Relaxed structures from a DFT study of Cu on Si's site in SiC (F-43m)

They can include metastable forms and reference structures, such as a clean host or a free molecule. Learned potentials proposed many of the starting structures, and made any amorphous part.

A periodic cell (C128CuSi127, charge -1, net moment 2 μB), relaxed in DD-r2SCAN (15.3% exact exchange):
256
Lattice="-8.6887 8.6887 8.6887 8.6887 -8.6887 8.6887 8.6887 8.6887 -8.6887" pbc="T T T"
Cu 8.654 8.657 -8.656
C 7.513 7.512 -7.512
Si 8.659 6.516 -6.516
Si 6.516 8.66 -6.516
C 7.601 5.407 -5.407
C 5.407 7.601 -5.407
C 9.77 7.599 -5.432
C 7.599 9.771 -5.432
Si 8.687 8.687 -4.353
Si 4.343 4.343 -4.343
Si 8.685 4.337 -4.337
Si 6.512 6.512 -4.345
Si 10.855 6.519 -4.349
Si 4.337 8.686 -4.337
Si 6.518 10.855 -4.349
C 3.259 3.259 -3.259
C 7.603 3.25 -3.25
C 11.946 3.258 -3.258
C 5.427 5.428 -3.253
C 9.775 5.429 -3.256
C 3.25 7.604 -3.25
C 7.601 7.602 -3.259
C 5.428 9.776 -3.257
C 3.258 11.947 -3.258
Si 4.345 2.173 -2.173
Si 8.689 2.169 -2.168
Si 13.036 2.172 -2.171
Si 2.172 4.346 -2.173
Si 6.516 4.343 -2.171
Si 10.861 4.345 -2.172
Si 4.342 6.517 -2.171
Si 8.688 6.517 -2.175
Si 2.168 8.689 -2.169
Si 6.516 8.688 -2.175
Si 4.344 10.861 -2.172
Si 2.171 13.036 -2.171
C 3.265 1.092 -1.091
C 7.602 1.084 -1.084
C 11.948 1.085 -1.085
C 1.091 3.266 -1.092
C 5.433 3.26 -1.086
C 9.775 3.257 -1.085
C 3.259 5.433 -1.086
C 7.603 5.431 -1.086
C 1.083 7.603 -1.084
C 5.431 7.604 -1.086
C 3.257 9.776 -1.085
C 1.085 11.948 -1.085
Si 4.338 0.002 -0.002
Si 8.689 0 0.001
Si 13.041 -0.002 0.002
Si 2.176 2.178 -0.005
Si 6.515 2.172 0.001
Si 10.864 2.171 0
Si 0.001 4.339 -0.002
Si 8.689 4.344 0
Si 4.35 4.35 0
Si 2.171 6.515 0.001
Si 6.519 6.519 0
Si -0.001 8.689 0.001
Si 4.344 8.689 0
Si 2.171 10.864 0
Si -0.002 13.041 0.002
C 3.259 -1.087 1.087
C 7.602 -1.085 1.085
C 11.947 -1.087 1.087
C 5.429 1.086 1.086
C 9.775 1.086 1.086
C 14.121 1.082 1.09
C 1.16 1.162 1.129
C -1.087 3.261 1.087
C 3.273 3.274 1.083
C 7.602 3.258 1.086
C 11.947 3.258 1.087
C 1.086 5.43 1.086
C 5.435 5.436 1.086
C 9.774 5.431 1.087
C -1.085 7.602 1.085
C 3.258 7.603 1.086
C 7.603 7.604 1.087
C 1.085 9.775 1.086
C 5.43 9.775 1.087
C -1.087 11.948 1.087
C 3.257 11.947 1.087
C 1.082 14.12 1.09
Si 4.341 -2.17 2.171
Si 8.689 -2.169 2.17
Si 13.033 -2.177 2.177
Si 2.163 0 2.164
Si 6.514 0.001 2.172
Si 10.864 0 2.172
Si -0.001 2.165 2.164
Si 4.341 2.175 2.171
Si 8.689 2.171 2.172
Si 13.038 2.167 2.17
Si -2.171 4.341 2.171
Si 2.174 4.342 2.171
Si 6.517 4.346 2.173
Si 10.862 4.343 2.172
Si 0 6.515 2.172
Si 4.345 6.517 2.173
Si 8.689 6.517 2.174
Si -2.17 8.689 2.17
Si 2.171 8.689 2.172
Si 6.517 8.689 2.174
Si -0.001 10.864 2.172
Si 4.343 10.862 2.172
Si -2.177 13.034 2.177
Si 2.166 13.038 2.17
C 3.257 -3.258 3.258
C 7.603 -3.252 3.253
C 11.941 -3.261 3.261
C 5.43 -1.086 3.258
C 9.774 -1.085 3.258
C 3.263 1.086 3.263
C 7.602 1.086 3.258
C 11.945 1.087 3.26
C -3.258 3.258 3.258
C 1.085 3.264 3.264
C 5.431 3.259 3.259
C 9.774 3.257 3.257
C -1.087 5.431 3.258
C 3.259 5.432 3.259
C 7.602 5.431 3.258
C -3.253 7.603 3.253
C 1.086 7.602 3.258
C 5.43 7.603 3.258
C -1.085 9.775 3.258
C 3.256 9.774 3.257
C -3.261 11.942 3.261
C 1.086 11.945 3.26
Si 4.343 -4.343 4.343
Si 8.688 -4.338 4.338
Si 6.515 -2.171 4.343
Si 10.86 -2.172 4.346
Si 4.344 0 4.345
Si 8.688 0.001 4.344
Si 2.171 2.172 4.341
Si 6.516 2.174 4.346
Si 10.861 2.172 4.344
Si -4.344 4.343 4.343
Si 0 4.345 4.345
Si 4.345 4.345 4.346
Si 8.688 4.344 4.344
Si -2.172 6.516 4.343
Si 2.173 6.517 4.346
Si 6.518 6.518 4.348
Si -4.339 8.689 4.339
Si 0 8.689 4.345
Si 4.344 8.689 4.344
Si -2.172 10.86 4.346
Si 2.172 10.861 4.344
C 7.606 -5.415 5.415
C 5.429 -3.257 5.43
C 9.774 -3.255 5.429
C 3.257 -1.087 5.43
C 7.602 -1.086 5.431
C 1.085 1.085 5.429
C 5.431 1.085 5.432
C 9.773 1.087 5.431
C -1.088 3.258 5.43
C 3.258 3.258 5.431
C 7.601 3.259 5.431
C -3.258 5.43 5.43
C 1.085 5.432 5.432
C 5.43 5.431 5.431
C 9.774 5.425 5.425
C -5.416 7.606 5.416
C -1.086 7.603 5.431
C 3.258 7.602 5.431
C 7.602 7.602 5.429
C -3.256 9.775 5.429
C 1.087 9.774 5.432
C 5.425 9.774 5.425
Si 8.693 -6.511 6.511
Si 6.518 -4.347 6.514
Si 4.343 -2.172 6.515
Si 8.688 -2.173 6.517
Si 2.171 0 6.514
Si 6.517 0 6.517
Si -0.001 2.171 6.514
Si 4.344 2.173 6.516
Si 8.688 2.175 6.518
Si -2.173 4.343 6.515
Si 2.172 4.345 6.516
Si 6.518 4.349 6.522
Si -4.348 6.518 6.514
Si 0 6.517 6.517
Si 4.349 6.519 6.522
Si 8.687 6.524 6.524
Si -6.513 8.694 6.512
Si -2.174 8.688 6.517
Si 2.175 8.689 6.518
Si 6.525 8.689 6.525
C 7.56 -7.527 7.527
C -7.528 7.559 7.528
C 5.425 -5.425 7.603
C 3.256 -3.257 7.603
C 7.602 -3.259 7.602
C 1.085 -1.086 7.602
C 5.43 -1.086 7.603
C -1.086 1.086 7.602
C 3.257 1.085 7.602
C 7.602 1.087 7.603
C -3.257 3.257 7.603
C 1.084 3.257 7.602
C 5.428 3.257 7.602
C -5.425 5.425 7.603
C -1.087 5.431 7.603
C 3.256 5.429 7.602
C 7.599 5.432 7.607
C -3.259 7.603 7.603
C 1.086 7.603 7.603
C 5.432 7.599 7.607
Si 6.525 -6.524 8.689
Si 4.343 -4.344 8.689
Si 2.171 -2.171 8.688
Si 6.517 -2.174 8.688
Si -0.001 0 8.688
Si 4.344 0 8.688
Si -2.172 2.172 8.688
Si 2.168 2.169 8.688
Si 6.516 2.175 8.689
Si -4.345 4.344 8.689
Si 0 4.344 8.688
Si 4.337 4.337 8.692
Si -6.525 6.524 8.69
Si -2.175 6.517 8.688
Si 2.175 6.517 8.689
Si 6.516 6.516 8.718
C 5.43 -3.258 9.775
C 3.258 -1.086 9.775
C 1.083 1.084 9.775
C 5.43 1.086 9.774
C -1.086 3.258 9.775
C 3.25 3.25 9.774
C -3.259 5.431 9.775
C 1.086 5.431 9.774
C 5.407 5.407 9.776
Si 4.345 -2.173 10.86
Si 2.171 0 10.862
Si -0.001 2.172 10.862
Si 4.342 2.171 10.861
Si -2.173 4.346 10.86
Si 2.171 4.343 10.86
C 3.259 -3.259 11.946
C 1.086 -1.086 11.948
C -1.087 1.086 11.948
C 3.259 1.086 11.944
C -3.259 3.259 11.946
C 1.086 3.26 11.944
Si 2.174 -2.17 13.036
Si 0.001 0.002 13.039
Si -2.171 2.175 13.036
Si 2.172 2.173 13.031
C 1.091 1.092 14.111

A periodic cell (C128CuSi127, charge +1, net moment 2 μB), relaxed in r2SCAN:
256
Lattice="-8.7134 8.7134 8.7134 8.7134 -8.7134 8.7134 8.7134 8.7134 -8.7134" pbc="T T T"
C 7.624 7.624 -7.624
Si 8.712 6.536 -6.534
Si 6.534 8.713 -6.534
C 7.623 5.446 -5.445
C 5.446 7.625 -5.446
Si 8.71 4.358 -4.356
Si 6.533 6.535 -4.358
C 3.268 3.268 -3.267
C 7.624 3.269 -3.266
C 11.98 3.268 -3.267
C 5.444 5.446 -3.269
C 9.801 5.447 -3.266
C 7.622 7.626 -3.267
C 5.445 9.803 -3.267
C 3.267 11.981 -3.268
Si 8.71 2.179 -2.176
Si 13.067 2.181 -2.173
Si 6.524 4.353 -2.182
Si 10.888 4.359 -2.175
Si 4.348 6.531 -2.186
Si 8.708 6.54 -2.18
Si 6.533 8.715 -2.183
Si 4.356 10.892 -2.181
Si 2.18 13.068 -2.176
C 3.269 1.088 -1.086
C 7.623 1.089 -1.089
C 11.98 1.091 -1.088
C 1.088 3.267 -1.089
C 5.444 3.266 -1.089
C 9.801 3.269 -1.088
C 3.265 5.444 -1.091
C 7.625 5.445 -1.09
C 5.439 7.623 -1.097
C 3.256 9.804 -1.1
C 1.088 11.98 -1.089
Si 0 -0.001 0.001
Si 4.358 -0.001 0.002
Si 8.712 0.001 0.001
Si 13.07 0 0.001
Si 2.176 2.175 0
Si 6.533 2.176 0
Si 10.89 2.179 0.003
Si 4.348 4.349 -0.004
Si 8.708 4.355 0.005
Si 2.171 6.531 -0.004
Si 6.5 6.529 -0.005
Si 4.34 8.701 -0.013
Si 2.174 10.89 -0.001
Si 0 13.068 0.002
C 7.683 7.565 1.03
C 5.388 9.86 1.007
C 3.268 -1.09 1.09
C 7.624 -1.089 1.089
C 11.981 -1.088 1.089
C 1.088 1.088 1.089
C 5.446 1.089 1.09
C 9.802 1.089 1.09
C 14.158 1.09 1.089
C -1.091 3.267 1.089
C 3.264 3.264 1.089
C 7.622 3.268 1.091
C 11.979 3.269 1.089
C 1.086 5.444 1.088
C 5.439 5.438 1.088
C 9.803 5.445 1.088
C -1.089 7.624 1.089
C 3.261 7.621 1.086
C 1.089 9.802 1.09
C -1.089 11.98 1.09
C 3.265 11.983 1.085
C 1.089 14.159 1.09
Si 4.356 -2.177 2.179
Si 8.713 -2.177 2.178
Si 13.071 -2.177 2.177
Si 2.178 0 2.178
Si 6.534 0 2.179
Si 10.891 0 2.179
Si -0.002 2.177 2.177
Si 4.355 2.177 2.178
Si 8.713 2.176 2.18
Si 13.07 2.178 2.181
Si 2.171 4.35 2.174
Si -2.178 4.357 2.179
Si 6.533 4.352 2.18
Si 10.895 4.353 2.189
Si -0.002 6.534 2.178
Si 4.34 6.522 2.166
Si 8.719 6.529 2.213
Si -2.179 8.713 2.179
Si 2.174 8.712 2.177
Cu 6.521 8.727 2.192
Si -0.002 10.892 2.179
Si 4.35 10.898 2.192
Si -2.179 13.07 2.178
Si 2.175 13.073 2.184
C 3.266 -3.267 3.269
C 7.623 -3.268 3.267
C 11.983 -3.265 3.267
C 1.088 -1.089 3.268
C 5.445 -1.09 3.268
C 9.801 -1.089 3.267
C -1.09 1.089 3.268
C 3.267 1.089 3.267
C 7.623 1.089 3.267
C 11.98 1.089 3.268
C -3.268 3.268 3.268
C 1.086 3.265 3.267
C 5.445 3.267 3.268
C 9.802 3.266 3.27
C -1.09 5.447 3.267
C 3.256 5.435 3.269
C 7.625 5.438 3.274
C 5.388 7.541 3.325
C -3.268 7.625 3.267
C 1.089 7.625 3.267
C -1.089 9.803 3.268
C 3.265 9.802 3.268
C -3.268 11.981 3.267
C 1.088 11.982 3.269
Si 4.353 -4.352 4.36
Si 8.714 -4.353 4.355
Si 2.176 -2.175 4.357
Si 6.534 -2.177 4.357
Si 10.89 -2.179 4.354
Si -0.001 0.001 4.355
Si 4.357 0.003 4.356
Si 8.711 -0.001 4.355
Si 13.069 -0.001 4.356
Si -2.178 2.179 4.356
Si 2.179 2.18 4.354
Si 6.535 2.177 4.358
Si 10.892 2.176 4.358
Si 8.717 4.349 4.365
Si -4.354 4.356 4.358
Si 0 4.358 4.354
Si 4.356 4.354 4.357
Si -2.178 6.537 4.355
Si 2.174 6.534 4.355
Si 6.547 6.522 4.373
Si -4.356 8.713 4.358
Si -0.002 8.714 4.357
Si 4.35 8.727 4.363
Si -2.182 10.891 4.356
Si 2.173 10.895 4.36
Si 6.52 10.897 4.362
C 7.628 -5.444 5.448
C 5.444 -3.267 5.447
C 9.802 -3.267 5.446
C 3.266 -1.089 5.447
C 7.623 -1.09 5.445
C 11.978 -1.09 5.443
C 1.089 1.091 5.444
C 5.446 1.089 5.446
C 9.799 1.088 5.444
C -1.089 3.27 5.443
C 3.267 3.267 5.446
C 7.624 3.264 5.449
C -3.267 5.449 5.444
C 1.088 5.446 5.446
C 9.804 5.444 5.448
C -5.443 7.623 5.449
C -1.089 7.625 5.445
C 3.265 7.62 5.448
C -3.268 9.802 5.446
C 1.088 9.804 5.447
C 5.445 9.802 5.448
C 5.444 5.435 5.457
C 7.627 7.621 5.452
Si 8.714 -6.537 6.539
Si 6.529 -4.354 6.538
Si 10.889 -4.359 6.533
Si 4.356 -2.175 6.537
Si 8.711 -2.179 6.534
Si 2.182 0.01 6.532
Si 6.535 0 6.535
Si 10.884 -0.004 6.528
Si 0.004 2.186 6.527
Si 4.359 2.18 6.534
Si 8.713 2.175 6.537
Si 6.539 4.35 6.542
Si -2.174 4.364 6.528
Si 2.18 4.359 6.533
Si -4.354 6.535 6.537
Si 0 6.537 6.534
Si 4.358 6.534 6.539
Si 8.717 6.531 6.542
Si -6.529 8.709 6.542
Si -2.179 8.713 6.535
Si 2.175 8.719 6.538
Si 6.536 8.712 6.539
Si -4.358 10.889 6.534
C 7.623 -7.625 7.624
C 5.444 -5.445 7.625
C 3.265 -3.266 7.626
C 7.623 -3.268 7.624
C 1.09 -1.091 7.623
C 5.445 -1.089 7.625
C 9.799 -1.091 7.623
C -1.089 1.095 7.617
C 3.269 1.091 7.624
C 7.624 1.088 7.625
C -3.269 3.278 7.614
C 1.09 3.27 7.623
C 5.446 3.265 7.627
C -5.446 5.446 7.625
C -1.088 5.448 7.623
C 3.267 5.446 7.625
C 7.625 5.444 7.627
C -7.623 7.623 7.627
C -3.267 7.624 7.625
C 1.089 7.625 7.624
C 5.446 7.625 7.624
Si 6.534 -6.535 8.715
Si 4.356 -4.355 8.717
Si 8.711 -4.359 8.713
Si 2.179 -2.174 8.718
Si 6.533 -2.178 8.714
Si 0.005 0.034 8.708
Si 4.358 0.001 8.714
Si 8.712 -0.001 8.713
Si -2.166 2.194 8.7
Si 2.186 2.186 8.709
Si 6.536 2.177 8.715
Si -4.355 4.36 8.712
Si 0.004 4.364 8.709
Si 4.359 4.358 8.713
Si -6.534 6.535 8.716
Si -2.178 6.536 8.713
Si 2.18 6.537 8.713
Si 6.535 6.535 8.715
C 5.445 -3.267 9.803
C 3.267 -1.088 9.804
C 1.097 1.095 9.802
C 5.445 1.089 9.804
C -1.087 3.273 9.8
C 3.27 3.27 9.802
C -3.268 5.446 9.803
C 1.09 5.448 9.801
C 5.446 5.447 9.803
Si 4.358 -2.178 10.893
Si 2.182 0.001 10.893
Si 0.013 2.195 10.879
Si 4.357 2.179 10.891
Si -2.177 4.361 10.89
Si 2.185 4.364 10.887
C 3.269 -3.268 11.983
C 1.097 -1.09 11.987
C -1.007 1.146 12.038
C 3.267 1.089 11.982
C -3.268 3.269 11.981
C 1.099 3.278 11.982
Si 2.186 -2.183 13.078
Si 0.013 -0.013 13.086
Si 2.18 2.179 13.071
Si 4.355 4.356 13.068
C 1.099 1.09 14.17

A periodic cell (C128CuSi127, net moment 3 μB), relaxed in r2SCAN:
256
Lattice="-8.7134 8.7134 8.7134 8.7134 -8.7134 8.7134 8.7134 8.7134 -8.7134" pbc="T T T"
C 7.555 7.556 -7.555
Si 8.72 6.53 -6.529
Si 6.529 8.721 -6.529
C 7.623 5.437 -5.437
C 5.436 7.624 -5.437
Si 4.356 4.357 -4.357
Si 8.715 4.352 -4.352
Si 6.534 6.535 -4.356
Si 4.351 8.716 -4.352
C 3.267 3.268 -3.268
C 7.624 3.265 -3.265
C 11.979 3.268 -3.267
C 5.445 5.446 -3.266
C 9.802 5.445 -3.266
C 3.264 7.625 -3.265
C 7.623 7.624 -3.268
C 5.444 9.803 -3.266
C 3.266 11.98 -3.267
Si 4.358 2.18 -2.179
Si 8.713 2.177 -2.176
Si 13.068 2.178 -2.178
Si 2.179 4.359 -2.179
Si 6.535 4.357 -2.178
Si 10.891 4.357 -2.177
Si 4.356 6.536 -2.178
Si 8.712 6.535 -2.178
Si 2.176 8.714 -2.176
Si 6.534 8.714 -2.178
Si 4.355 10.892 -2.177
Si 2.177 13.07 -2.178
C 3.27 1.091 -1.091
C 7.623 1.089 -1.088
C 11.98 1.089 -1.088
C 1.09 3.271 -1.091
C 5.446 3.269 -1.09
C 9.802 3.267 -1.088
C 3.267 5.447 -1.09
C 7.624 5.446 -1.089
C 1.087 7.624 -1.088
C 5.445 7.625 -1.089
C 3.266 9.803 -1.088
C 1.088 11.981 -1.088
Cu -0.001 0 0
Si 4.355 0 0
Si 8.712 0 0
Si 13.07 0 0
Si 2.183 2.184 -0.007
Si 6.533 2.178 0
Si 10.891 2.178 0.001
Si -0.001 4.356 0
Si 4.36 4.361 -0.002
Si 8.712 4.357 0.001
Si 2.177 6.535 0
Si 6.535 6.536 0
Si -0.001 8.713 0
Si 4.356 8.713 0
Si 2.177 10.892 0.001
Si -0.001 13.071 0
C 3.27 -1.091 1.092
C 7.623 -1.089 1.089
C 11.98 -1.089 1.089
C 5.444 1.089 1.089
C 9.802 1.089 1.089
C 14.155 1.091 1.092
C -1.093 3.271 1.092
C 3.275 3.276 1.09
C 7.623 3.267 1.089
C 11.978 3.269 1.091
C 1.088 5.445 1.089
C 5.447 5.448 1.089
C 9.801 5.446 1.09
C -1.09 7.624 1.089
C 3.266 7.624 1.089
C 7.624 7.625 1.09
C 1.087 9.803 1.089
C 5.445 9.802 1.09
C -1.09 11.981 1.089
C 3.267 11.979 1.091
C 1.09 14.156 1.092
C 1.157 1.158 1.158
Si 4.358 -2.18 2.18
Si 8.713 -2.177 2.177
Si 13.068 -2.178 2.179
Si 2.183 -0.008 2.184
Si 6.533 0 2.179
Si 10.891 0 2.179
Si -0.009 2.184 2.184
Si 4.356 2.178 2.179
Si 8.712 2.177 2.177
Si 13.067 2.18 2.18
Si -2.181 4.359 2.18
Si 2.177 4.357 2.179
Si 6.534 4.357 2.178
Si 10.89 4.357 2.179
Si -0.001 6.535 2.179
Si 4.355 6.535 2.178
Si 8.712 6.535 2.179
Si -2.178 8.714 2.177
Si 2.176 8.713 2.177
Si 6.534 8.713 2.179
Si -0.001 10.892 2.179
Si 4.356 10.891 2.179
Si -2.18 13.07 2.179
Si 2.179 13.068 2.18
C 3.267 -3.268 3.269
C 7.624 -3.265 3.266
C 11.979 -3.268 3.268
C 1.09 -1.091 3.272
C 5.446 -1.09 3.269
C 9.802 -1.089 3.268
C -1.093 1.091 3.271
C 3.275 1.09 3.277
C 7.623 1.089 3.268
C 11.978 1.09 3.269
C -3.27 3.268 3.269
C 1.089 3.276 3.277
C 5.445 3.268 3.268
C 9.801 3.265 3.266
C -1.091 5.447 3.269
C 3.266 5.447 3.268
C 7.622 5.445 3.267
C -3.266 7.625 3.266
C 1.087 7.624 3.268
C 5.444 7.623 3.267
C -1.09 9.803 3.268
C 3.264 9.802 3.266
C -3.269 11.98 3.268
C 1.089 11.979 3.269
Si 4.356 -4.357 4.358
Si 8.715 -4.352 4.353
Si 2.179 -2.18 4.36
Si 6.535 -2.179 4.357
Si 10.891 -2.177 4.357
Si -0.001 0 4.356
Si 4.36 -0.002 4.361
Si 8.712 0 4.357
Si -2.181 2.18 4.36
Si 2.177 2.178 4.358
Si 6.534 2.177 4.357
Si 10.89 2.178 4.357
Si -4.359 4.357 4.358
Si -0.003 4.361 4.361
Si 4.355 4.356 4.357
Si 8.71 4.353 4.353
Si -2.18 6.536 4.357
Si 2.176 6.535 4.357
Si 6.532 6.534 4.355
Si -4.354 8.716 4.353
Si -0.001 8.713 4.357
Si 4.351 8.711 4.353
Si -2.178 10.892 4.357
Si 2.177 10.891 4.357
C 7.623 -5.437 5.438
C 5.445 -3.267 5.446
C 9.802 -3.266 5.445
C 3.267 -1.09 5.448
C 7.624 -1.089 5.447
C 1.088 1.089 5.446
C 5.447 1.089 5.449
C 9.801 1.089 5.447
C -1.091 3.269 5.448
C 3.266 3.268 5.447
C 7.622 3.266 5.445
C -3.268 5.446 5.446
C 1.087 5.448 5.449
C 5.444 5.445 5.445
C 9.802 5.437 5.438
C -5.438 7.624 5.438
C -1.091 7.625 5.447
C 3.265 7.623 5.445
C 7.621 7.622 5.443
C -3.267 9.803 5.445
C 1.088 9.802 5.447
C 5.436 9.803 5.438
Si 8.72 -6.53 6.53
Si 6.534 -4.356 6.535
Si 4.356 -2.179 6.537
Si 8.712 -2.179 6.536
Si 2.177 0 6.535
Si 6.535 -0.001 6.537
Si -0.001 2.178 6.535
Si 4.355 2.177 6.535
Si 8.712 2.179 6.536
Si -2.18 4.357 6.537
Si 2.176 4.357 6.535
Si 6.532 4.354 6.534
Si -4.357 6.535 6.535
Si -0.002 6.536 6.537
Si 4.353 6.534 6.534
Si 8.705 6.53 6.53
Si -6.531 8.721 6.53
Si -2.18 8.714 6.536
Si 2.178 8.713 6.536
Si 6.529 8.706 6.53
C 7.555 -7.556 7.556
C 5.436 -5.437 7.624
C 3.264 -3.265 7.625
C 7.623 -3.268 7.625
C 1.087 -1.089 7.624
C 5.445 -1.089 7.625
C -1.09 1.089 7.624
C 3.266 1.089 7.624
C 7.624 1.089 7.625
C -3.266 3.265 7.625
C 1.087 3.267 7.624
C 5.444 3.266 7.624
C -5.438 5.437 7.624
C -1.091 5.446 7.625
C 3.265 5.445 7.624
C 7.621 5.442 7.623
C -7.557 7.556 7.556
C -3.269 7.624 7.625
C 1.088 7.625 7.625
C 5.441 7.622 7.623
Si 6.529 -6.53 8.722
Si 4.351 -4.352 8.716
Si 2.176 -2.177 8.715
Si 6.534 -2.179 8.714
Si -0.001 0 8.714
Si 4.356 0 8.714
Si -2.178 2.177 8.715
Si 2.176 2.177 8.713
Si 6.534 2.179 8.714
Si -4.354 4.352 8.716
Si -0.001 4.357 8.714
Si 4.351 4.353 8.712
Si -6.531 6.53 8.722
Si -2.18 6.535 8.714
Si 2.178 6.535 8.714
Si 6.529 6.53 8.706
C 5.444 -3.266 9.804
C 3.266 -1.089 9.803
C 1.087 1.089 9.803
C 5.445 1.089 9.802
C -1.09 3.267 9.803
C 3.264 3.265 9.802
C -3.267 5.445 9.804
C 1.088 5.446 9.802
C 5.436 5.437 9.804
Si 4.355 -2.177 10.892
Si 2.177 0 10.893
Si -0.001 2.178 10.893
Si 4.356 2.178 10.891
Si -2.178 4.356 10.892
Si 2.177 4.357 10.891
C 3.267 -3.268 11.981
C 1.088 -1.089 11.982
C -1.09 1.089 11.982
C 3.267 1.09 11.98
C -3.269 3.268 11.981
C 1.089 3.269 11.98
Si 2.177 -2.178 13.07
Si -0.001 0 13.072
Si -2.18 2.178 13.07
Si 2.179 2.18 13.068
C 1.09 1.091 14.156
